Relaxed structures from a DFT study of one Re atom on free-standing monolayer h-BN with a single B vacancy

They can include metastable forms and reference structures, such as a clean host or a free molecule. Learned potentials proposed many of the starting structures, and made any amorphous part.

A slab (B35N36Re), relaxed in r2SCAN+rVV10:
72
Lattice="14.9964 0 0 -7.4982 12.9873 0 0 0 14" pbc="T T F"
B -1.252 6.495 6.037
N -1.25 7.937 5.997
N 1.25 7.938 6.012
B -2.5 8.657 6.044
B 0 8.659 6.001
N 0 10.103 6.015
B 7.497 0.002 6.109
N 7.496 1.444 6.144
N -2.503 5.775 6.065
N -0.001 5.775 6.075
N 2.5 5.774 6.094
N 4.998 5.771 6.145
N 9.994 5.771 6.12
B 1.25 6.495 6.053
B 3.749 6.493 6.108
B 11.244 6.493 6.077
N -3.749 7.933 6.074
N 3.749 7.935 6.106
B 2.5 8.658 6.067
N -2.498 10.1 6.087
N 2.499 10.102 6.103
B -1.249 10.824 6.06
B 1.249 10.824 6.067
N -1.249 12.267 6.101
N 1.247 12.267 6.104
B 5.005 0 6.215
B 9.989 0.001 6.215
N 4.993 1.442 6.249
N 9.998 1.445 6.245
B 6.243 2.164 6.182
B 8.747 2.165 6.177
N 3.745 3.604 6.245
N 6.245 3.607 6.176
N 8.745 3.607 6.168
N 11.245 3.607 6.228
B -0.002 4.34 6.232
B 2.502 4.335 6.207
B 4.995 4.326 6.181
B 7.495 4.328 6.164
B 9.995 4.328 6.163
B 12.489 4.339 6.185
N 7.496 5.771 6.173
B 6.248 6.494 6.183
B 8.745 6.493 6.169
N 8.746 7.936 6.241
B 10.002 8.647 6.199
B 4.995 8.651 6.221
B -3.741 10.816 6.247
B 11.248 2.166 6.348
N -1.262 3.633 6.302
N 1.254 3.626 6.314
N 6.249 7.937 6.254
N -4.983 10.079 6.32
N 4.987 10.086 6.331
B 3.742 10.819 6.256
N -3.732 12.261 6.327
N 3.729 12.265 6.326
B 3.739 2.16 6.353
B 7.499 8.659 6.36
N 2.497 1.443 6.59
N 12.491 1.452 6.594
B -1.27 2.233 6.647
B 1.256 2.217 6.636
N 7.502 10.093 6.607
B 6.213 10.785 6.638
B -4.952 12.968 6.644
B 4.948 12.978 6.632
B -6.2 10.772 6.661
N -0.011 1.65 7.025
N -6.077 12.156 7.034
N 6.091 12.177 6.979
Re 14.989 0.001 8.003

A slab (B35N36Re), relaxed in r2SCAN+rVV10:
72
Lattice="14.9964 0 0 -7.4982 12.9873 0 0 0 14" pbc="T T F"
N -1.255 7.934 6.035
N 1.245 7.934 6.032
B -0.005 8.656 6.026
N -0.005 10.1 6.031
B 7.493 0.001 6.13
N -2.508 5.773 6.129
N -0.005 5.773 6.125
N 2.498 5.773 6.122
B -1.256 6.493 6.089
B 1.246 6.493 6.085
B 3.747 6.49 6.131
B 11.24 6.49 6.138
N -3.753 7.931 6.129
N 3.744 7.931 6.123
B -2.505 8.655 6.089
B 2.495 8.655 6.084
N -2.502 10.098 6.125
N 2.492 10.098 6.123
B -1.253 10.822 6.085
B 1.243 10.822 6.084
N -1.251 12.265 6.121
N 1.241 12.265 6.122
N 7.493 1.443 6.174
B 6.242 2.164 6.219
B 8.745 2.164 6.222
N 6.244 3.606 6.215
N 8.743 3.606 6.219
B 4.994 4.325 6.22
B 7.493 4.327 6.208
B 9.992 4.325 6.226
N 4.996 5.769 6.175
N 7.493 5.77 6.219
N 9.991 5.769 6.182
B 6.245 6.493 6.223
B 8.741 6.493 6.226
B 5.008 -0.001 6.255
B 9.979 -0.001 6.258
N 4.992 1.442 6.294
N 9.995 1.442 6.298
N 3.744 3.603 6.294
N 11.243 3.603 6.301
B -0.005 4.343 6.304
B 2.502 4.339 6.255
B 12.484 4.339 6.261
N 6.245 7.936 6.299
N 8.741 7.936 6.302
B 4.988 8.644 6.258
B 9.999 8.644 6.262
B -3.74 10.813 6.304
B 3.73 10.813 6.304
B 3.74 2.16 6.416
B 11.246 2.16 6.421
N -1.266 3.635 6.388
N 1.256 3.635 6.386
B 7.493 8.661 6.422
N -4.984 10.075 6.389
N 4.974 10.075 6.389
N -3.723 12.259 6.386
N 3.713 12.259 6.389
N 2.498 1.443 6.681
N 12.488 1.443 6.685
B -1.276 2.241 6.746
B 1.267 2.241 6.743
N 7.493 10.095 6.686
B -6.197 10.763 6.747
B 6.186 10.763 6.748
B -4.925 12.966 6.744
B 4.915 12.965 6.747
N -0.004 1.696 7.15
N -6.032 12.137 7.151
N 6.021 12.136 7.155
Re 7.493 12.986 7.974

A slab (B35N36Re), relaxed in r2SCAN+rVV10:
72
Lattice="14.9964 0 0 -7.4982 12.9873 0 0 0 14" pbc="T T F"
N -1.252 7.935 6.012
N 1.248 7.935 6.012
B -0.002 8.657 6.002
N -0.002 10.1 6.001
B -1.251 10.823 6.045
B 1.247 10.823 6.044
B 7.496 0.002 6.078
N 7.496 1.445 6.117
N -2.503 5.773 6.096
N -0.002 5.771 6.094
N 2.5 5.773 6.096
N 4.998 5.773 6.137
N 9.994 5.773 6.137
B -1.252 6.492 6.061
B 1.248 6.492 6.061
B 3.749 6.493 6.103
B 11.244 6.493 6.102
N -3.751 7.935 6.096
N 3.747 7.934 6.096
B -2.501 8.656 6.057
B 2.497 8.656 6.057
N -2.499 10.099 6.085
N 2.495 10.1 6.084
N -1.248 12.266 6.072
N 1.244 12.266 6.072
B 5.009 0.001 6.192
B 9.984 0.001 6.19
N 4.997 1.444 6.231
N 9.996 1.444 6.229
B 6.246 2.167 6.161
B 8.747 2.167 6.16
N 3.748 3.606 6.24
N 6.247 3.609 6.163
N 8.746 3.609 6.162
N 11.245 3.606 6.238
B -0.002 4.336 6.244
B 2.502 4.335 6.208
B 4.997 4.329 6.172
B 7.496 4.331 6.156
B 9.996 4.329 6.171
B 12.49 4.335 6.207
N 7.496 5.774 6.169
B 6.248 6.498 6.175
B 8.744 6.498 6.175
N 6.248 7.941 6.244
N 8.744 7.941 6.244
B 4.993 8.652 6.209
B 10 8.652 6.21
B -3.741 10.817 6.242
B 3.737 10.818 6.241
B 3.747 2.163 6.348
B 11.246 2.163 6.345
N -1.26 3.623 6.316
N 1.256 3.624 6.317
N -4.988 10.087 6.322
N 4.984 10.087 6.321
N -3.724 12.262 6.311
N 3.72 12.262 6.309
B 7.496 8.668 6.351
N 2.507 1.443 6.595
N 12.485 1.443 6.591
B -1.267 2.212 6.623
B 1.264 2.214 6.627
N 7.496 10.102 6.589
B -6.21 10.791 6.638
B 6.205 10.79 6.639
B 4.929 12.971 6.648
B -4.932 12.97 6.651
N -0.002 1.624 6.971
N -6.068 12.172 7.026
N 6.065 12.172 7.025
Re -0.001 0.008 7.999

A slab (B35N36Re, net moment 2 μB), relaxed in r2SCAN+rVV10:
72
Lattice="14.9964 0 0 -7.4982 12.9873 0 0 0 14" pbc="T T F"
N 5.659 12.694 5.785
Re 7.09 12.712 6.767
B 12.354 0.152 7.062
N -6.11 12.086 7.255
N -0.109 1.484 7.53
N 12.414 1.541 7.49
N 3.737 12.304 7.473
B -4.965 12.916 7.53
N 2.465 1.388 7.585
B 1.206 2.127 7.612
B 6.359 10.803 7.603
B 3.79 10.865 7.62
B 9.992 0.017 7.724
B 3.718 2.129 7.744
B 13.668 2.231 7.651
N 7.565 10.034 7.746
N 5.066 10.149 7.687
B -6.149 10.719 7.667
N 4.979 1.423 7.833
N 9.968 1.459 7.828
B 11.197 2.208 7.814
N 1.229 3.579 7.77
N 3.729 3.578 7.804
B 2.485 4.309 7.811
N 3.779 7.95 7.837
B 2.532 8.674 7.848
B 5.033 8.682 7.819
N 2.546 10.122 7.779
N -3.72 12.229 7.802
N 7.48 1.438 7.942
B 6.226 2.151 7.917
N -1.274 3.636 7.915
B -0.006 4.325 7.9
B 4.979 4.309 7.896
N 2.505 5.761 7.865
N 4.994 5.758 7.916
B 1.266 6.493 7.933
B 3.757 6.495 7.871
N 1.283 7.941 7.937
N 6.261 7.928 7.929
B 7.528 8.61 7.939
B -3.704 10.791 7.944
B 1.283 10.828 7.86
N -1.235 12.254 7.948
N 1.261 12.269 7.859
B -2.488 12.966 7.87
B 0.007 12.983 7.922
B 8.723 2.166 7.958
N 6.229 3.595 7.956
B 7.479 4.318 8.048
N 0.015 5.767 7.998
B 6.244 6.48 7.983
B 0.032 8.656 8.006
N -4.939 10.044 7.978
N 0.038 10.098 7.968
B -1.216 10.812 7.993
N 8.729 3.605 8.072
N 11.227 3.624 8.063
B 9.98 4.328 8.135
B 12.481 4.343 8.058
N 7.49 5.761 8.083
B -1.231 6.487 8.101
B 8.749 6.472 8.149
N -1.216 7.93 8.109
N 8.769 7.907 8.103
B -4.966 8.617 8.12
B -2.467 8.643 8.135
N -2.459 10.083 8.055
N -2.489 5.774 8.167
N 9.998 5.763 8.215
B -3.739 6.48 8.214
N -3.719 7.917 8.208

A slab (B35N36Re), relaxed in r2SCAN+rVV10:
72
Lattice="14.9964 0 0 -7.4982 12.9873 0 0 0 14" pbc="T T F"
Re 0.004 -0.001 6.027
N 0.004 1.698 6.847
N -6.022 12.136 6.845
N 6.031 12.137 6.847
N 2.507 1.444 7.315
N 12.497 1.444 7.316
B -1.268 2.242 7.254
B 1.275 2.242 7.254
N 7.502 10.096 7.315
B -6.188 10.763 7.253
B 6.195 10.764 7.254
B -4.916 12.966 7.253
B 4.924 12.966 7.254
B 3.749 2.162 7.58
B 11.255 2.161 7.579
N -1.257 3.636 7.612
N 1.265 3.636 7.612
B 7.502 8.662 7.58
N -4.975 10.076 7.612
N 4.983 10.076 7.612
N -3.714 12.26 7.612
N 3.722 12.26 7.612
B 5.017 0 7.742
B 9.987 0 7.741
N 5 1.443 7.702
N 10.004 1.443 7.701
N 3.753 3.604 7.702
N 11.251 3.604 7.701
B -2.504 4.34 7.741
B 0.004 4.344 7.696
B 2.511 4.34 7.742
N 6.254 7.937 7.702
N 8.75 7.937 7.701
B -4.989 8.645 7.742
B 4.997 8.645 7.742
B -3.732 10.814 7.696
B 3.739 10.814 7.696
N 7.502 1.444 7.822
B 6.25 2.165 7.777
B 8.754 2.165 7.777
N 6.252 3.607 7.782
N 8.752 3.607 7.782
B 5.003 4.326 7.777
B 7.502 4.328 7.791
B 10.001 4.326 7.777
N 5.004 5.77 7.823
N 7.502 5.771 7.782
N 10 5.77 7.822
B 6.254 6.494 7.777
B 8.75 6.494 7.777
B 7.502 0.002 7.866
N -2.499 5.774 7.875
N 0.004 5.774 7.875
N 2.506 5.774 7.875
B -3.748 6.491 7.866
B -1.248 6.494 7.913
B 1.255 6.494 7.914
B 3.755 6.491 7.867
N -3.745 7.932 7.875
N 3.752 7.932 7.875
B -2.496 8.656 7.914
B 2.503 8.656 7.914
N -2.493 10.099 7.875
N 2.501 10.099 7.875
B -1.245 10.823 7.914
B 1.252 10.823 7.914
N -1.242 12.266 7.876
N 1.25 12.266 7.875
N -1.246 7.936 7.967
N 1.254 7.935 7.967
B 0.004 8.657 7.973
N 0.004 10.101 7.967

A slab (B35N36Re), relaxed in r2SCAN+rVV10:
72
Lattice="14.9964 0 0 -7.4982 12.9873 0 0 0 14" pbc="T T F"
Re -0.007 0.011 6.001
N -0.005 1.626 7.03
N -6.072 12.176 6.975
N 6.059 12.174 6.973
B 4.923 12.973 7.349
N 2.503 1.446 7.407
N 12.481 1.446 7.406
B -1.272 2.215 7.375
B 1.26 2.216 7.376
N 7.492 10.106 7.413
B -6.215 10.795 7.363
B 6.201 10.793 7.361
B -4.936 12.974 7.35
B 7.492 8.671 7.649
B 3.743 2.166 7.654
B 11.241 2.165 7.652
N -1.264 3.626 7.683
N 1.252 3.627 7.684
N -4.993 10.091 7.679
N 4.979 10.09 7.679
N -3.728 12.265 7.69
N 3.715 12.265 7.69
B 5.005 0.004 7.809
B 9.979 0.004 7.809
N 4.993 1.447 7.77
N 9.991 1.447 7.769
B 6.242 2.17 7.839
B 8.742 2.17 7.838
N 3.744 3.609 7.76
N 6.243 3.612 7.837
N 8.741 3.612 7.837
N 11.24 3.608 7.759
B -0.006 4.338 7.755
B 2.498 4.338 7.792
B 4.993 4.332 7.828
B 7.492 4.335 7.843
B 9.991 4.332 7.827
B 12.486 4.338 7.791
N 7.492 5.777 7.83
B 6.244 6.501 7.824
B 8.74 6.501 7.824
N 6.244 7.944 7.756
N 8.74 7.944 7.756
B 4.988 8.655 7.79
B 9.995 8.656 7.79
B -3.745 10.821 7.759
B 3.732 10.82 7.759
B 7.492 0.005 7.922
N 7.492 1.448 7.882
N -2.508 5.776 7.902
N -0.006 5.774 7.905
N 2.495 5.776 7.903
N 4.994 5.776 7.862
N 9.99 5.776 7.861
B -1.257 6.495 7.938
B 1.244 6.495 7.939
B 3.744 6.496 7.897
B 11.24 6.496 7.896
N -3.755 7.938 7.903
N 3.742 7.937 7.904
B -2.506 8.659 7.942
B 2.493 8.659 7.943
N -2.504 10.103 7.915
N 2.491 10.102 7.916
N -1.252 12.27 7.928
N 1.239 12.269 7.928
N -1.257 7.938 7.987
N 1.244 7.938 7.987
B -0.007 8.66 7.997
N -0.007 10.103 7.999
B -1.255 10.826 7.955
B 1.242 10.826 7.955
